Relaxed structures from a DFT study of interstitial O in amorphous InGaZnO4 of low density (5.24 g/cm³)

They can include metastable forms and reference structures, such as a clean host or a free molecule. Learned potentials proposed many of the starting structures, and made any amorphous part.

A periodic cell (Ga24In24O97Zn24, charge -2), relaxed in HSE06:
169
Lattice="13.4954 0 0 0 13.4954 0 0 0 13.4954" pbc="T T T"
Zn 11.804 1.737 0.103
O 4.368 11.45 0.114
O 4.349 1.246 0.329
O 9.877 1.522 0.302
In 8.901 13.197 0.295
Ga 5.927 7.713 0.399
O 1.801 12.535 0.448
O 12.697 10.27 0.483
O 12.896 0.176 0.624
O 2.559 6.25 0.648
Ga 0.77 5.873 0.691
O 5.854 5.889 0.701
Zn 8.613 2.824 0.835
O 1.989 9.526 0.803
O 0.667 4.056 0.95
Ga 10.962 10.44 0.978
O 10.567 12.198 1.029
Zn 2.237 2.791 1.124
In 5.935 12.35 1.054
Zn 8.916 8.234 1.185
Zn 2.925 11.119 1.329
Zn 0.297 9.09 1.522
O 4.593 8.024 1.621
O 13.44 7.058 1.828
Zn 0.955 0.021 1.906
In 4.152 5.637 1.883
O 7.872 12.403 1.9
O 3.541 3.692 2.087
O 11.936 2.05 2.177
O 10.229 7.433 2.33
In 11.575 13.435 2.314
In 4.516 1.863 2.441
Zn 13.203 3.451 2.465
Zn 11.688 6.326 2.613
O 2.042 1.397 2.676
O 8.853 3.172 2.701
O 5.076 13.426 2.721
O 6.067 10.764 2.793
O 8.46 9.306 2.926
O 11.212 10.124 2.874
O 11.562 4.469 2.975
O 6.032 3.13 3.08
Zn 4.834 9.235 3.072
Ga 7.901 11.031 3.119
O 13.202 12.478 3.172
Ga 10.53 2.677 3.277
O 3.391 10.76 3.31
O 10.15 0.775 3.519
O 0.406 9.507 3.499
Ga 10.096 8.794 3.552
Zn 0.596 7.46 3.838
Ga 12.693 10.837 3.805
O 4.472 5.846 3.866
Ga 7.575 2.76 3.96
In 4.912 11.99 4.145
O 0.439 3.565 4.293
O 2.329 7.82 4.377
O 12.547 6.56 4.525
Zn 2.164 9.772 4.461
O 9.006 11.734 4.452
In 1.897 2.219 4.569
Ga 8.944 0.064 4.683
O 3.932 2.506 4.771
In 5.175 4.202 4.804
O 7.598 1.22 4.936
O 5.13 8.584 4.919
In 12.184 4.428 5.021
O 10.59 3.092 5.092
O 10.365 8.38 5.292
O 7.162 3.892 5.426
In 3.85 7.023 5.493
O 6.397 11.183 5.499
O 12.248 11.038 5.573
Zn 10.443 11.638 5.902
O 4.309 12.939 5.93
Ga 6.27 9.419 6.028
O 9.906 0.006 6.328
O 2.063 1.064 6.303
Zn 4.24 1.366 6.292
O 2.062 10.646 6.275
In 11.949 7.312 6.379
Zn 10.492 1.891 6.626
O 4.646 5.364 6.552
O 7.651 8.505 6.836
Ga 9.421 8.858 6.793
Zn 2.485 12.576 6.791
O 12.115 5.268 6.924
O 0.04 8.471 6.946
O 12.301 2.288 7.155
In 7.262 2.947 7.228
In 0.067 10.643 7.163
O 3.007 7.803 7.287
O 9.715 10.563 7.346
In 5.684 11.998 7.327
O 5.404 2.051 7.631
O 5.438 9.888 7.651
In 0.585 1.351 7.753
In 3.4 9.804 7.83
O 1.051 3.487 7.911
O 10.641 7.952 7.861
O 0.782 12.653 7.874
O 8.94 2.07 8.013
Ga 12.764 3.913 7.958
Ga 1.346 7.798 8.04
Zn 8.84 13.488 8.011
O 6.962 13.216 8.246
Ga 5.163 5.425 8.332
O 3.715 11.911 8.349
O 6.836 4.548 8.57
Zn 7.09 8.296 8.737
O 12.379 10.914 8.835
O 5.551 7.079 8.992
O 1.649 9.429 8.982
Ga 10.557 10.801 8.991
Zn 1.956 4.658 9.104
O 0.901 6.377 9.084
O 10.01 12.527 9.24
In 5.706 1.044 9.434
O 3.882 4.58 9.361
O 8.628 6.972 9.418
O 13.389 1.076 9.688
O 12.158 3.848 9.678
Ga 10.228 7.822 9.663
Ga 7.825 5.4 9.91
In 0.094 12.448 9.91
Zn 8.85 2.395 10.113
O 9.946 9.55 10.242
Ga 3.709 12.096 10.209
O 9.174 4.284 10.431
Zn 10.862 5.033 10.405
Ga 12.169 2.159 10.493
O 11.538 6.821 10.526
O 6.963 9.092 10.502
O 5.378 12.755 10.549
O 10.481 1.472 10.637
O 7.168 1.684 10.709
O 4.283 1.815 10.84
Ga 1.854 9.726 10.83
O 3.615 10.33 10.81
O 2.317 13.08 10.822
Ga 3.697 3.575 10.929
In 0.122 6.807 10.942
Zn 5.812 7.531 10.867
Ga 10.42 13.144 10.919
O 1.887 4.017 11.012
O 6.764 5.855 11.349
O 0.641 10.961 11.293
O 12.115 12.7 11.441
Zn 7.038 12.615 11.554
O 1.598 8.101 11.657
O 9.017 12.436 11.84
In 8.34 9.688 11.943
O 12.533 2.804 12.181
Zn 5.105 10.295 12.176
Ga 0.701 3.581 12.384
O 4.751 3.924 12.367
O 4.825 8.227 12.422
In 5.853 1.947 12.468
O 0.089 5.534 12.498
In 2.855 0.424 12.625
O 6.852 10.968 12.639
Ga 6.279 4.841 12.768
O 1.689 2.094 12.969
In 13.401 11.95 13.005
O 6.894 0.267 13.238
O 7.243 3.376 13.237
In 2.988 8.094 13.373
O 7.571 8.121 13.396
O 9.808 9.509 13.459
